Relaxed point defects in Cu4Hf3O8 (R-3m)

Each is one defect in a periodic cell, named by the atoms that it adds and removes. Nearby atoms may have rearranged, and its site needn't be the most stable one. Unless it was free, the lattice is the bulk crystal's, which may come from another functional.

One O vacancy (Cu24Hf18O47, charge +2), loosely relaxed in r2SCAN:
89
Lattice="3.2439 -9.3642 5.7246 -6.4877 -7.4914 -5.7246 6.4877 -7.4914 -5.7246" pbc="T T T"
O 0.109 -15.052 -9.558
Hf -1.578 -14.014 -8.707
Hf 1.667 -14.367 -8.214
Hf 3.489 -11.069 -8.234
O 0.09 -13.281 -7.62
O 1.751 -10.27 -7.623
O 3.221 -13.06 -7.54
O 1.373 -16.09 -7.386
O -1.886 -10.19 -7.447
Cu 4.687 -15.916 -5.821
Cu 0.156 -12.977 -5.796
Cu 1.552 -10.335 -5.773
Cu 1.564 -21.416 -5.717
Cu 0.144 -18.818 -5.68
Cu 3.097 -18.665 -5.739
Cu 3.201 -13.076 -5.709
Cu -6.331 -7.681 -5.678
Cu -3.427 -7.506 -5.685
Cu 0.115 -7.504 -5.731
Cu 1.546 -16.068 -5.578
Cu -1.659 -10.267 -5.65
Cu 4.903 -10.263 -5.585
O -1.855 -16.093 -3.953
O 4.528 -16.063 -4.001
O 0.101 -12.799 -3.972
O 1.424 -21.568 -3.898
O -0.046 -18.75 -3.86
O 3.055 -18.536 -3.909
O 3.298 -13.153 -3.885
O -3.185 -13.071 -3.902
O 6.547 -12.932 -3.902
O -5.121 -10.37 -3.901
O -1.44 -10.373 -3.854
O 1.421 -10.257 -3.928
O 0.017 -7.462 -3.912
O 3.234 -7.228 -3.942
O -3.414 -7.128 -3.898
O 1.64 -16.011 -3.764
O 4.936 -10.552 -3.8
Hf 4.775 -17.861 -3.02
Hf 1.724 -12.022 -2.966
Hf -1.606 -6.481 -3.014
Hf -4.788 -12.135 -2.884
Hf 6.326 -9.459 -2.854
Hf 3.188 -15.024 -2.844
Hf -3.13 -14.92 -2.8
Hf 4.952 -12.346 -2.758
Hf -1.536 -12.178 -2.838
Hf -0.06 -9.32 -2.794
Hf 1.64 -6.553 -2.803
Hf 3.204 -3.758 -2.807
Hf 1.538 -17.813 -2.744
O 6.27 -17.026 -1.861
O -1.581 -13.987 -1.94
O -1.571 -8.196 -1.905
O 4.999 -8.244 -1.851
O -0.086 -5.774 -1.862
O -0.193 -17.031 -1.803
O 3.244 -16.916 -1.826
Cu 0.136 -15.058 -1.763
O 4.65 -14.099 -1.763
O 1.719 -13.855 -1.839
O 8.388 -13.885 -1.785
O 3.309 -11.512 -1.78
O -3.162 -11.44 -1.813
O 6.519 -11.304 -1.782
O 0.084 -11.204 -1.8
O 1.387 -8.289 -1.756
O 3.295 -5.648 -1.815
O 1.715 -2.718 -1.821
O -1.695 -2.452 -1.641
Cu 6.323 -16.729 -0.044
Cu 1.589 -13.864 0.021
Cu 0.242 -11.256 0.04
Cu 3.1 -11.27 0.022
Cu 4.734 -8.437 -0.047
Cu 3.239 -5.713 0.007
Cu 0.051 -5.612 -0.021
Cu 1.485 -2.753 -0.002
Cu 4.879 -14.177 0.051
Cu 1.621 -8.289 0.052
O 1.255 -13.992 1.824
O 3.018 -10.988 1.831
O 5.011 -14.146 1.876
O 0.043 -11.26 1.88
O 1.787 -8.354 1.87
Hf 4.711 -10.392 2.769
Hf 1.514 -10.032 2.891
O 3.224 -9.325 3.94

One O vacancy (Cu24Hf18O47, charge +1, atomic moments summing to 0.8 μB), loosely relaxed in r2SCAN:
89
Lattice="3.2439 -9.3642 5.7246 -6.4877 -7.4914 -5.7246 6.4877 -7.4914 -5.7246" pbc="T T T"
O 0.105 -15.074 -9.574
Hf -1.56 -14.013 -8.723
Hf 1.694 -14.404 -8.228
Hf 3.456 -11.111 -8.097
O 0.126 -13.283 -7.656
O 1.716 -10.231 -7.653
O 3.227 -13.182 -7.532
O 1.374 -16.105 -7.367
O -1.88 -10.188 -7.419
Cu 3.087 -18.649 -5.756
Cu 4.747 -15.962 -5.792
Cu 0.162 -12.922 -5.835
Cu 1.564 -21.431 -5.707
Cu 0.163 -18.799 -5.684
Cu 3.167 -12.451 -5.676
Cu 1.723 -10.392 -5.747
Cu -6.307 -7.656 -5.694
Cu -3.427 -7.554 -5.707
Cu 0.115 -7.525 -5.723
Cu 1.496 -16.159 -5.554
Cu 4.66 -10.368 -5.584
Cu -1.705 -10.256 -5.612
O 4.516 -16.04 -3.983
O 0.054 -12.795 -4.005
O 3.257 -7.225 -3.965
O 1.421 -21.552 -3.885
O -0.027 -18.772 -3.859
O 3.067 -18.535 -3.926
O -1.834 -16.069 -3.948
O 3.307 -13.226 -3.895
O -3.188 -13.09 -3.897
O 6.536 -12.936 -3.927
O -5.127 -10.37 -3.893
O 1.393 -10.207 -3.904
O 0.004 -7.478 -3.906
O -3.395 -7.199 -3.92
O 4.931 -10.538 -3.779
O -1.454 -10.358 -3.82
O 1.641 -16.021 -3.746
Hf 1.73 -12.033 -3.077
Hf 4.802 -17.85 -3.044
Hf -1.633 -6.479 -2.988
Hf -4.805 -12.153 -2.904
Hf 3.171 -15.018 -2.811
Hf -3.134 -14.939 -2.774
Hf 4.923 -12.367 -2.795
Hf -1.542 -12.179 -2.826
Hf 6.322 -9.475 -2.841
Hf 1.632 -6.566 -2.846
Hf 3.203 -3.771 -2.76
Hf 1.566 -17.831 -2.75
Hf -0.06 -9.331 -2.746
O 6.294 -17.017 -1.883
O -1.591 -13.983 -1.919
O -1.556 -8.197 -1.868
O 5.007 -8.227 -1.85
O -0.062 -5.771 -1.885
O -0.176 -17.03 -1.827
O 3.253 -16.935 -1.818
Cu 0.145 -15.058 -1.751
O 8.373 -13.888 -1.78
O 1.698 -13.829 -1.83
O 3.274 -11.516 -1.832
O -3.19 -11.443 -1.828
O 6.506 -11.331 -1.787
O 0.087 -11.233 -1.81
O 3.297 -5.67 -1.816
O 1.725 -2.691 -1.811
O 4.649 -14.089 -1.739
O 1.408 -8.266 -1.748
O -1.676 -2.416 -1.65
Cu 6.338 -16.733 -0.065
Cu 1.544 -13.83 0.047
Cu 0.227 -11.265 0.031
Cu 3.099 -11.268 -0.029
Cu 4.791 -8.436 -0.043
Cu 3.258 -5.696 0.008
Cu 0.042 -5.595 -0.046
Cu 1.554 -2.75 0.015
Cu 4.853 -14.183 0.071
Cu 1.61 -8.318 0.063
O 3.059 -10.989 1.783
O 5.022 -14.129 1.888
O 1.211 -13.989 1.864
O 0.047 -11.256 1.869
O 1.811 -8.361 1.875
Hf 4.733 -10.39 2.739
Hf 1.521 -10.089 2.855
O 3.245 -9.342 3.924

One Cu vacancy (Cu23Hf18O48, charge -1), loosely relaxed in r2SCAN:
89
Lattice="3.2439 -9.3642 5.7246 -6.4877 -7.4914 -5.7246 6.4877 -7.4914 -5.7246" pbc="T T T"
O -0.008 -14.981 -9.672
Hf 0.001 -16.802 -8.663
Hf 1.586 -14.069 -8.689
O 1.456 -15.812 -7.579
O 0.004 -13.313 -7.586
O 3.223 -13.117 -7.556
O -1.789 -10.186 -7.564
O 1.786 -10.198 -7.552
Cu 1.641 -15.932 -5.761
Cu -0.008 -13.092 -5.767
Cu 1.569 -21.43 -5.725
Cu 3.252 -18.747 -5.747
Cu 4.864 -15.915 -5.724
Cu -3.253 -13.085 -5.727
Cu 3.237 -13.077 -5.731
Cu -4.801 -10.403 -5.724
Cu 4.789 -10.399 -5.698
Cu -1.628 -10.287 -5.741
Cu 1.625 -10.287 -5.724
Cu 0.002 -7.494 -5.726
Cu 3.118 -7.521 -5.708
O 1.428 -21.635 -3.918
O 5.06 -21.624 -3.932
O -0.018 -18.726 -3.908
O 3.251 -18.519 -3.931
O -1.807 -16.026 -3.9
O 1.815 -16.014 -3.936
O 4.691 -16.013 -3.904
O -3.249 -13.126 -3.907
O 3.248 -13.102 -3.903
O 0.017 -12.893 -3.942
O 6.471 -12.908 -3.879
O -5.044 -10.418 -3.917
O -1.433 -10.393 -3.922
O 1.449 -10.396 -3.899
O 5.022 -10.423 -3.887
O 0.006 -7.487 -3.896
O -3.217 -7.278 -3.931
O 3.212 -7.299 -3.897
Hf 0.001 -20.6 -2.863
Hf 1.612 -17.792 -2.906
Hf 4.874 -17.796 -2.88
Hf 3.244 -14.982 -2.864
Hf -4.863 -12.174 -2.864
Hf -1.623 -12.187 -2.91
Hf 1.622 -12.172 -2.864
Hf -0.002 -9.36 -2.858
Hf 4.896 -6.583 -2.94
Hf -3.244 -3.743 -2.862
Hf -1.658 -17.768 -2.788
Hf -3.241 -15.028 -2.788
Hf 4.866 -12.166 -2.817
Hf -1.633 -6.551 -2.847
Hf 1.63 -6.558 -2.821
O 0.028 -17.052 -1.833
O 6.46 -17.07 -1.799
O 3.235 -16.859 -1.831
O 4.677 -13.954 -1.801
O -1.775 -13.924 -1.833
O 1.793 -13.946 -1.825
O 8.289 -13.927 -1.809
O 3.228 -11.454 -1.786
O -3.224 -11.441 -1.846
O -0.006 -11.244 -1.826
O 6.494 -11.219 -1.824
O -1.451 -8.331 -1.819
O 1.427 -8.331 -1.785
O 5.05 -8.32 -1.824
O -0.009 -5.828 -1.794
O 3.26 -5.62 -1.822
O -1.818 -2.723 -1.787
O 1.817 -2.713 -1.807
Cu 0.116 -16.841 -0.021
Cu 4.864 -14.054 0.019
Cu 1.622 -14.049 0.001
Cu -1.555 -13.946 -0.02
Cu 0.004 -11.27 0.003
Cu 3.252 -11.261 0.039
Cu 6.497 -11.256 -0.004
Cu 1.597 -8.409 0.041
Cu 4.867 -8.429 0
Cu -0.006 -5.608 0.024
O 5.033 -14.16 1.84
O 1.455 -14.147 1.828
O 0.018 -11.229 1.829
O 3.237 -11.039 1.856
O 1.789 -8.534 1.859
Hf 1.658 -10.285 2.961
O 3.248 -9.361 3.942

One Hf vacancy (Cu24Hf17O48, charge -4), loosely relaxed in r2SCAN:
89
Lattice="3.2439 -9.3642 5.7246 -6.4877 -7.4914 -5.7246 6.4877 -7.4914 -5.7246" pbc="T T T"
O -0.023 -14.944 -9.683
Hf 1.629 -14.017 -8.663
Hf 1.608 -19.661 -8.502
Hf -3.245 -11.204 -8.528
Hf 3.254 -11.195 -8.535
O 1.489 -15.781 -7.694
O 0.018 -13.298 -7.592
O 3.22 -13.147 -7.541
O -1.852 -10.196 -7.503
O 1.849 -10.204 -7.52
Cu 1.366 -16.027 -5.9
Cu -0.019 -13.079 -5.773
Cu 4.918 -10.33 -5.755
Cu -1.491 -15.937 -5.745
Cu -3.194 -13.075 -5.678
Cu 3.232 -13.092 -5.719
Cu -1.673 -10.271 -5.699
Cu 1.62 -10.299 -5.727
Cu 0.01 -7.507 -5.729
Cu 3.262 -7.522 -5.683
Cu 3.262 -18.8 -5.645
O 1.365 -16.352 -4.173
O 5.126 -16.329 -4.12
O -0.076 -12.877 -3.969
O 5.099 -10.405 -3.952
O -3.223 -7.241 -3.958
O 1.405 -21.644 -3.888
O 5.092 -21.596 -3.925
O -0.048 -18.813 -3.897
O -1.821 -16 -3.942
O -3.242 -13.096 -3.864
O 3.262 -13.056 -3.931
O 6.573 -12.899 -3.909
O -4.975 -10.429 -3.909
O -1.513 -10.425 -3.893
O 1.399 -10.4 -3.936
O 0.031 -7.453 -3.908
O 3.232 -7.301 -3.866
O 3.25 -18.551 -3.835
Hf -3.238 -14.986 -2.867
Hf 1.668 -12.316 -2.916
Hf 4.83 -12.311 -2.884
Hf -0.004 -9.409 -2.918
Hf 6.495 -9.402 -2.926
Hf -1.62 -6.555 -2.865
Hf 4.867 -6.552 -2.867
Hf 1.665 -17.651 -2.844
Hf 4.818 -17.649 -2.811
Hf -1.586 -12.179 -2.796
Hf 1.628 -6.582 -2.79
O 3.239 -11.415 -1.896
O -1.494 -8.342 -1.927
O 5.089 -8.319 -1.85
O -0.083 -17.066 -1.824
O 6.568 -17.088 -1.763
O 3.228 -16.908 -1.793
O -1.79 -13.982 -1.827
O 8.318 -13.967 -1.797
O -0.04 -11.178 -1.831
O 6.539 -11.152 -1.827
O 1.411 -8.372 -1.815
O -0.013 -5.872 -1.773
O 3.277 -5.655 -1.765
O -1.726 -2.683 -1.838
O 1.737 -2.68 -1.824
O -3.229 -11.473 -1.748
O 1.37 -13.639 -1.612
O 5.126 -13.611 -1.555
Cu 3.226 -11.164 -0.086
Cu -1.382 -8.582 -0.133
Cu -0.014 -16.825 -0.034
Cu -1.454 -14.018 -0.028
Cu 7.992 -14.029 0.006
Cu 0.002 -11.244 0.001
Cu 6.486 -11.24 0
Cu 1.494 -8.459 0.011
Cu 0.015 -5.654 0.028
Cu 1.621 -2.808 -0.004
Cu 1.395 -13.896 0.126
Cu 5.121 -13.936 0.171
O 3.233 -11.003 1.742
O 0.046 -11.295 1.833
O 1.803 -8.493 1.814
O 1.502 -14.133 1.922
O 5.003 -14.184 1.964
Hf 1.594 -10.29 2.793
Hf 4.879 -10.302 2.771
O 3.25 -9.377 3.866
Cu 3.223 -9.4 5.681

One Hf vacancy (Cu24Hf17O48, charge -3, atomic moments summing to 1 μB), loosely relaxed in r2SCAN:
89
Lattice="3.2439 -9.3642 5.7246 -6.4877 -7.4914 -5.7246 6.4877 -7.4914 -5.7246" pbc="T T T"
O -0.025 -14.947 -9.689
Hf 1.625 -14.02 -8.675
Hf -1.617 -14.045 -8.59
Hf 1.609 -19.662 -8.501
Hf -3.248 -11.206 -8.521
Hf 3.256 -11.199 -8.529
O 1.491 -15.779 -7.689
O 0.024 -13.302 -7.59
O 3.218 -13.148 -7.554
O -1.848 -10.192 -7.505
O 1.842 -10.202 -7.522
Cu 1.362 -16.048 -5.904
Cu -0.021 -13.081 -5.772
Cu 4.919 -10.334 -5.754
Cu -1.497 -15.938 -5.744
Cu -3.209 -13.062 -5.679
Cu 3.227 -13.054 -5.74
Cu -1.673 -10.267 -5.699
Cu 1.621 -10.3 -5.727
Cu 0.024 -7.546 -5.716
Cu 3.266 -7.522 -5.681
Cu 3.257 -18.785 -5.641
O 1.38 -16.376 -4.186
O 5.114 -16.352 -4.13
O 3.262 -13.036 -3.956
O -0.071 -12.882 -3.965
O -3.218 -7.241 -3.963
O 1.404 -21.641 -3.887
O 5.089 -21.591 -3.926
O -0.041 -18.818 -3.9
O -1.822 -15.999 -3.944
O -3.243 -13.092 -3.865
O 6.568 -12.906 -3.899
O -4.977 -10.436 -3.908
O -1.512 -10.426 -3.892
O 1.406 -10.402 -3.932
O 5.096 -10.408 -3.948
O 0.035 -7.453 -3.901
O 3.229 -7.299 -3.863
O 3.252 -18.56 -3.839
Hf -3.239 -14.983 -2.866
Hf 1.675 -12.309 -2.933
Hf 4.824 -12.301 -2.899
Hf -0.005 -9.404 -2.926
Hf 6.5 -9.395 -2.935
Hf -1.618 -6.555 -2.866
Hf 1.667 -17.662 -2.83
Hf 4.818 -17.66 -2.796
Hf -1.586 -12.178 -2.798
Hf 1.627 -6.58 -2.778
O 3.238 -11.404 -1.89
O -1.492 -8.341 -1.918
O -0.076 -17.057 -1.831
O 6.563 -17.084 -1.763
O 3.23 -16.928 -1.776
O -1.793 -13.979 -1.822
O 8.318 -13.967 -1.789
O -0.035 -11.176 -1.832
O 6.535 -11.147 -1.83
O 1.408 -8.376 -1.807
O 5.093 -8.322 -1.846
O -0.018 -5.869 -1.767
O 3.28 -5.654 -1.766
O -1.726 -2.684 -1.837
O 1.739 -2.674 -1.823
O -3.228 -11.469 -1.74
O 1.38 -13.618 -1.601
O 5.113 -13.587 -1.544
Cu 3.23 -11.18 -0.088
Cu -1.369 -8.589 -0.132
Cu -0.022 -16.823 -0.039
Cu -1.493 -14.01 -0.022
Cu 7.994 -14.024 0.01
Cu 0.005 -11.242 -0.001
Cu 6.49 -11.239 -0.002
Cu 1.507 -8.467 0.014
Cu 0.023 -5.652 0.035
Cu 1.622 -2.808 -0.003
Cu 1.374 -13.888 0.126
Cu 5.132 -13.918 0.173
O 3.233 -11.005 1.735
O 0.042 -11.3 1.83
O 1.802 -8.495 1.815
O 1.5 -14.133 1.912
O 5.005 -14.187 1.959
Hf 1.592 -10.294 2.795
Hf 4.885 -10.303 2.769
O 3.252 -9.382 3.859
Cu 3.229 -9.415 5.674

One interstitial O atom (Cu24Hf18O49, charge -2), loosely relaxed in r2SCAN:
91
Lattice="3.2439 -9.3642 5.7246 -6.4877 -7.4914 -5.7246 6.4877 -7.4914 -5.7246" pbc="T T T"
O -0.006 -14.879 -9.639
Hf 1.628 -19.552 -8.591
Hf -1.65 -13.929 -8.553
Hf 1.637 -14.017 -8.514
O 3.301 -13.1 -7.587
O 2.121 -10.493 -7.574
O -2.124 -10.448 -7.564
O 1.372 -15.817 -7.536
O -0.004 -13.25 -7.526
O 0.005 -9.372 -6.947
Cu 4.964 -10.39 -5.856
Cu -1.636 -15.866 -5.766
Cu -3.145 -12.871 -5.761
Cu 3.256 -12.812 -5.779
Cu -1.704 -10.571 -5.767
Cu 1.717 -10.592 -5.78
Cu 3.255 -18.657 -5.661
Cu 0.075 -18.556 -5.742
Cu 1.573 -16.096 -5.721
Cu -0.067 -13.008 -5.703
Cu 0.005 -8.106 -5.608
Cu -3.281 -7.578 -5.63
Cu 3.266 -7.58 -5.644
O 5.107 -21.731 -3.988
O 1.344 -21.646 -4.003
O 3.254 -13.037 -3.964
O 1.459 -10.513 -3.959
O 5.041 -10.388 -4.004
O -5.054 -10.339 -3.977
O 0.007 -18.647 -3.919
O 1.808 -16.214 -3.91
O 4.756 -16.248 -3.899
O -1.823 -15.942 -3.944
O -3.259 -13.032 -3.925
O -0.022 -12.942 -3.865
O 6.522 -12.826 -3.913
O -1.473 -10.492 -3.935
O -0.009 -7.482 -3.888
O 3.255 -18.591 -3.827
O -3.278 -7.385 -3.81
O 3.269 -7.31 -3.845
Hf 3.297 -15.077 -3.105
Hf 0.024 -9.417 -3.024
Hf 6.425 -9.292 -2.976
Hf -1.574 -17.689 -2.872
Hf 4.856 -12.166 -2.884
Hf -1.614 -12.187 -2.806
Hf 1.63 -12.236 -2.826
Hf -1.628 -6.666 -2.791
Hf 1.614 -6.61 -2.833
Hf 4.749 -17.976 -2.531
Hf 1.772 -17.946 -2.538
O -1.644 -2.793 -1.98
O 1.65 -2.681 -1.952
O -1.868 -13.99 -1.853
O 1.856 -14.005 -1.909
O 4.721 -13.932 -1.943
O 8.235 -13.886 -1.889
O 6.473 -11.137 -1.853
O 1.443 -8.429 -1.874
O 5.03 -8.272 -1.861
O 3.167 -5.559 -1.862
O 3.277 -16.514 -1.774
O -3.241 -11.419 -1.766
O 3.252 -11.418 -1.834
O 0.009 -11.238 -1.823
O -1.398 -8.465 -1.822
O -0.005 -5.893 -1.776
O 6.515 -17.191 -1.718
O 0.023 -17.118 -1.721
Cu 1.664 -14.175 -0.102
Cu -1.576 -14.124 -0.064
Cu 4.876 -14.085 -0.125
Cu 7.95 -14.004 -0.09
Cu 1.583 -8.565 -0.05
Cu 1.521 -2.762 -0.106
Cu -3.211 -16.779 -0.019
Cu -0.062 -11.066 -0.001
Cu 3.251 -11.092 -0.04
Cu -1.55 -8.695 0.003
Cu -0.03 -5.528 0.003
O 1.549 -14.381 1.711
O 4.916 -14.305 1.7
O 0 -11.221 1.814
O 3.281 -10.919 1.773
O 1.739 -8.539 1.78
Hf 0.162 -13.147 2.596
Hf 6.286 -13.067 2.621
Hf 3.15 -7.444 2.766
Hf 1.609 -10.315 2.85
O 3.227 -9.29 3.877

One interstitial O atom (Cu24Hf18O49, charge -1, atomic moments summing to 1 μB), loosely relaxed in r2SCAN:
91
Lattice="3.2439 -9.3642 5.7246 -6.4877 -7.4914 -5.7246 6.4877 -7.4914 -5.7246" pbc="T T T"
O -0.007 -14.877 -9.639
Hf 1.624 -19.547 -8.589
Hf -1.648 -13.925 -8.561
Hf 1.635 -14.023 -8.519
O 3.306 -13.107 -7.586
O 2.139 -10.493 -7.561
O 1.366 -15.817 -7.526
O -0.003 -13.241 -7.521
O -2.137 -10.441 -7.548
O 0.015 -9.414 -6.957
Cu 4.967 -10.392 -5.858
Cu -3.178 -12.89 -5.763
Cu 3.268 -12.852 -5.779
Cu 1.704 -10.561 -5.78
Cu -1.703 -10.539 -5.761
Cu 0.046 -18.562 -5.741
Cu 3.25 -18.638 -5.66
Cu 1.559 -16.119 -5.715
Cu -0.07 -12.988 -5.708
Cu 3.27 -7.567 -5.652
Cu 0.016 -8.146 -5.63
Cu -3.294 -7.589 -5.638
O 5.113 -21.728 -3.981
O 1.346 -21.63 -3.995
O 3.247 -13.045 -3.968
O 1.447 -10.509 -3.964
O 5.038 -10.388 -4.01
O -5.057 -10.333 -3.982
O 0.01 -18.648 -3.916
O 4.754 -16.254 -3.891
O 1.813 -16.226 -3.906
O -1.823 -15.93 -3.946
O -3.258 -13.023 -3.929
O -0.031 -12.928 -3.879
O 6.522 -12.823 -3.922
O -1.459 -10.48 -3.937
O -0.004 -7.511 -3.906
O 3.273 -7.301 -3.854
O 3.255 -18.6 -3.829
O -3.284 -7.393 -3.818
Hf 3.298 -15.081 -3.081
Hf 0.029 -9.416 -2.968
Hf 6.423 -9.289 -2.969
Hf -1.577 -17.68 -2.881
Hf 4.857 -12.165 -2.885
Hf -1.627 -12.185 -2.801
Hf 1.63 -12.248 -2.823
Hf -1.63 -6.678 -2.809
Hf 1.613 -6.609 -2.847
Hf 1.767 -17.945 -2.55
Hf 4.758 -17.978 -2.549
O -1.633 -2.789 -1.977
O 1.643 -2.672 -1.95
O 1.844 -14.014 -1.915
O 4.715 -13.936 -1.945
O 8.239 -13.874 -1.884
O 6.466 -11.138 -1.853
O 1.457 -8.421 -1.866
O 5.026 -8.265 -1.86
O 3.164 -5.56 -1.862
O 3.277 -16.538 -1.762
O -1.866 -13.978 -1.847
O -3.243 -11.404 -1.765
O 3.245 -11.423 -1.841
O 0.011 -11.247 -1.82
O -1.4 -8.463 -1.806
O -0.009 -5.904 -1.788
O 6.513 -17.191 -1.722
O 0.026 -17.12 -1.727
Cu 1.647 -14.172 -0.107
Cu -1.571 -14.127 -0.058
Cu 4.876 -14.081 -0.125
Cu 7.965 -13.993 -0.082
Cu 1.527 -2.761 -0.107
Cu -3.206 -16.752 -0.018
Cu -0.029 -11.076 0.004
Cu 3.243 -11.09 -0.046
Cu -1.521 -8.688 0.021
Cu 1.598 -8.559 -0.044
Cu 4.848 -8.375 -0.042
Cu -0.028 -5.544 -0.006
O 1.552 -14.388 1.705
O 4.913 -14.301 1.699
O -0.001 -11.224 1.818
O 3.28 -10.913 1.766
O 1.74 -8.529 1.785
Hf 0.176 -13.152 2.597
Hf 6.279 -13.067 2.624
Hf 1.614 -10.308 2.847
Hf 3.152 -7.441 2.776
O 3.228 -9.287 3.879

One interstitial Cu atom (Cu25Hf18O48, charge +1), loosely relaxed in r2SCAN:
91
Lattice="3.2439 -9.3642 5.7246 -6.4877 -7.4914 -5.7246 6.4877 -7.4914 -5.7246" pbc="T T T"
O -0.054 -14.986 -9.596
Hf 1.561 -14.014 -8.593
Hf -0.023 -16.827 -8.484
Hf 3.252 -11.263 -8.472
O 1.427 -15.772 -7.509
O -0.05 -13.332 -7.501
O 3.211 -13.154 -7.513
O -1.817 -10.199 -7.518
O 1.822 -10.154 -7.461
Cu 3.284 -18.804 -5.717
Cu 4.85 -15.884 -5.699
Cu -1.677 -15.826 -5.667
Cu 1.658 -15.831 -5.698
Cu 3.229 -13.287 -5.696
Cu -0.07 -13.23 -5.665
Cu -1.616 -10.264 -5.698
Cu -4.882 -10.166 -5.673
Cu 4.89 -10.197 -5.693
Cu -0.024 -7.639 -5.717
Cu 3.263 -7.594 -5.683
Cu 6.43 -7.613 -5.696
Cu -3.254 -7.548 -5.717
Cu 1.633 -10.222 -5.643
O 1.413 -21.638 -3.856
O -0.018 -18.735 -3.885
O 3.247 -18.553 -3.905
O 1.82 -16.036 -3.888
O 4.716 -16.029 -3.87
O -3.264 -13.132 -3.877
O 3.217 -13.139 -3.879
O 6.485 -12.903 -3.916
O -1.447 -10.438 -3.882
O 5.041 -10.358 -3.88
O -5.071 -10.35 -3.862
O -0.032 -7.527 -3.897
O -3.313 -7.284 -3.91
O 3.201 -7.302 -3.877
O 5.024 -21.578 -3.833
O -1.825 -15.995 -3.849
O -0.009 -12.964 -3.845
O 1.446 -10.446 -3.838
Hf 1.624 -17.824 -2.852
Hf 4.846 -17.844 -2.883
Hf -4.873 -12.115 -2.9
Hf 4.841 -12.13 -2.931
Hf -1.674 -6.607 -2.867
Hf 1.571 -6.547 -2.851
Hf -1.606 -17.77 -2.805
Hf 3.224 -15.012 -2.847
Hf -1.635 -12.193 -2.843
Hf 1.599 -12.208 -2.801
Hf -0.009 -9.383 -2.826
Hf 4.812 -6.557 -2.821
Hf 3.205 -3.747 -2.817
O 0.032 -17.05 -1.817
O 6.512 -17.039 -1.827
O 3.252 -16.891 -1.813
O 4.769 -13.952 -1.834
O 8.176 -13.941 -1.81
O -3.274 -11.466 -1.812
O 3.262 -11.494 -1.803
O -0.025 -11.267 -1.782
O 6.46 -11.257 -1.81
O -1.474 -8.358 -1.802
O 1.405 -8.313 -1.789
O 4.999 -8.322 -1.763
O -0.064 -5.853 -1.82
O 3.186 -5.628 -1.79
O -1.78 -2.668 -1.786
O 1.794 -2.674 -1.768
Cu 6.463 -15.058 -1.694
O 1.853 -13.976 -1.748
O -1.874 -13.941 -1.745
Cu 8.045 -13.987 0.049
Cu 4.89 -13.943 0.03
Cu -0.089 -11.361 0.034
Cu 6.395 -11.377 0.016
Cu 3.307 -11.338 0.015
Cu 1.57 -8.345 0.036
Cu 3.226 -5.783 0.028
Cu -0.041 -5.701 0.002
Cu 1.642 -14.014 0.07
Cu -1.677 -13.944 0.077
O 3.293 -11.033 1.816
O 1.41 -14.153 1.878
O 5.003 -14.129 1.852
O -0.003 -11.287 1.852
O 1.765 -8.52 1.852
Hf 1.661 -10.355 2.791
Hf 3.231 -7.499 2.907
O 3.213 -9.384 3.925

One interstitial Hf atom (Cu24Hf19O48, charge +4), loosely relaxed in r2SCAN:
91
Lattice="3.2439 -9.3642 5.7246 -6.4877 -7.4914 -5.7246 6.4877 -7.4914 -5.7246" pbc="T T T"
O -0.023 -14.99 -9.601
Hf 1.676 -14.19 -8.61
Hf 0.001 -11.267 -8.601
O -0.002 -13.111 -7.614
O 3.229 -13.137 -7.587
O -1.599 -10.334 -7.62
O 1.604 -10.34 -7.614
O 1.418 -15.795 -7.526
Cu 3.233 -13.079 -5.758
Cu -1.475 -10.385 -5.75
Cu 1.679 -21.514 -5.718
Cu 3.275 -18.833 -5.737
Cu 1.645 -15.968 -5.741
Cu -0.001 -12.996 -5.739
Cu 1.517 -10.424 -5.739
Cu 4.874 -10.34 -5.694
Cu 6.449 -7.492 -5.705
O 4.659 -16.105 -3.977
O 0.008 -18.757 -3.877
O 3.249 -18.782 -3.858
O 1.833 -16.09 -3.947
O -1.793 -16.046 -3.861
O -3.247 -13.137 -3.915
O 3.245 -13.132 -3.934
O 0.006 -12.93 -3.917
O 6.495 -12.874 -3.948
O -5.049 -10.373 -3.866
O -1.423 -10.424 -3.929
O 1.464 -10.443 -3.913
O 5.022 -10.392 -3.872
O 0.012 -7.513 -3.933
O -3.265 -7.28 -3.945
O 3.241 -7.265 -3.936
O 1.633 -21.553 -3.843
O 4.848 -21.552 -3.849
Hf 1.565 -17.702 -2.875
Hf 4.94 -17.702 -2.881
Hf 3.258 -14.964 -2.883
Hf -1.621 -12.196 -2.881
Hf 4.867 -12.203 -2.881
Hf 0.021 -9.412 -2.881
Hf 4.784 -6.697 -2.858
Hf -1.596 -6.62 -2.878
Hf 3.093 -3.763 -2.867
Hf 1.624 -12.207 -2.85
Hf 6.467 -9.435 -2.844
Hf 1.581 -6.594 -2.841
Hf -3.091 -3.772 -2.844
O 3.258 -16.902 -1.862
O 1.798 -14.023 -1.863
O 4.721 -14.01 -1.875
O -1.451 -8.349 -1.867
O -0.024 -5.798 -1.869
O 0.024 -17.109 -1.811
O 6.486 -17.113 -1.821
O -1.801 -13.962 -1.815
O 8.267 -13.954 -1.815
O -3.237 -11.456 -1.832
O 3.25 -11.517 -1.802
O 0.001 -11.262 -1.822
O 6.482 -11.272 -1.807
O 1.452 -8.33 -1.832
O 5.055 -8.298 -1.759
O 3.243 -5.625 -1.846
O -1.818 -2.714 -1.787
O 1.841 -2.721 -1.768
Cu 1.575 -14.134 -0.056
Cu 4.922 -14.102 -0.059
Cu -1.663 -8.516 -0.066
Cu 3.242 -16.882 -0.033
Cu 0.012 -16.844 -0.021
Cu 6.475 -16.827 -0.022
Cu -1.708 -14.009 0.003
Cu -0.061 -11.283 0.001
Cu 3.259 -11.296 0.012
Cu 6.495 -11.281 0.017
Cu 1.667 -8.451 -0.016
Cu 3.242 -5.658 -0.014
Cu -0.017 -5.534 -0.046
Cu 1.607 -2.814 0.044
Cu 4.846 -8.434 0.052
O 1.382 -14.183 1.763
O 5.083 -14.176 1.767
O -0.01 -11.287 1.833
O 3.266 -11.09 1.84
O 1.811 -8.562 1.809
Hf 1.655 -10.302 2.803
Hf 1.627 -4.698 2.844
Hf 4.835 -10.29 2.864
Hf 3.232 -7.488 2.883
O 3.223 -9.394 3.919
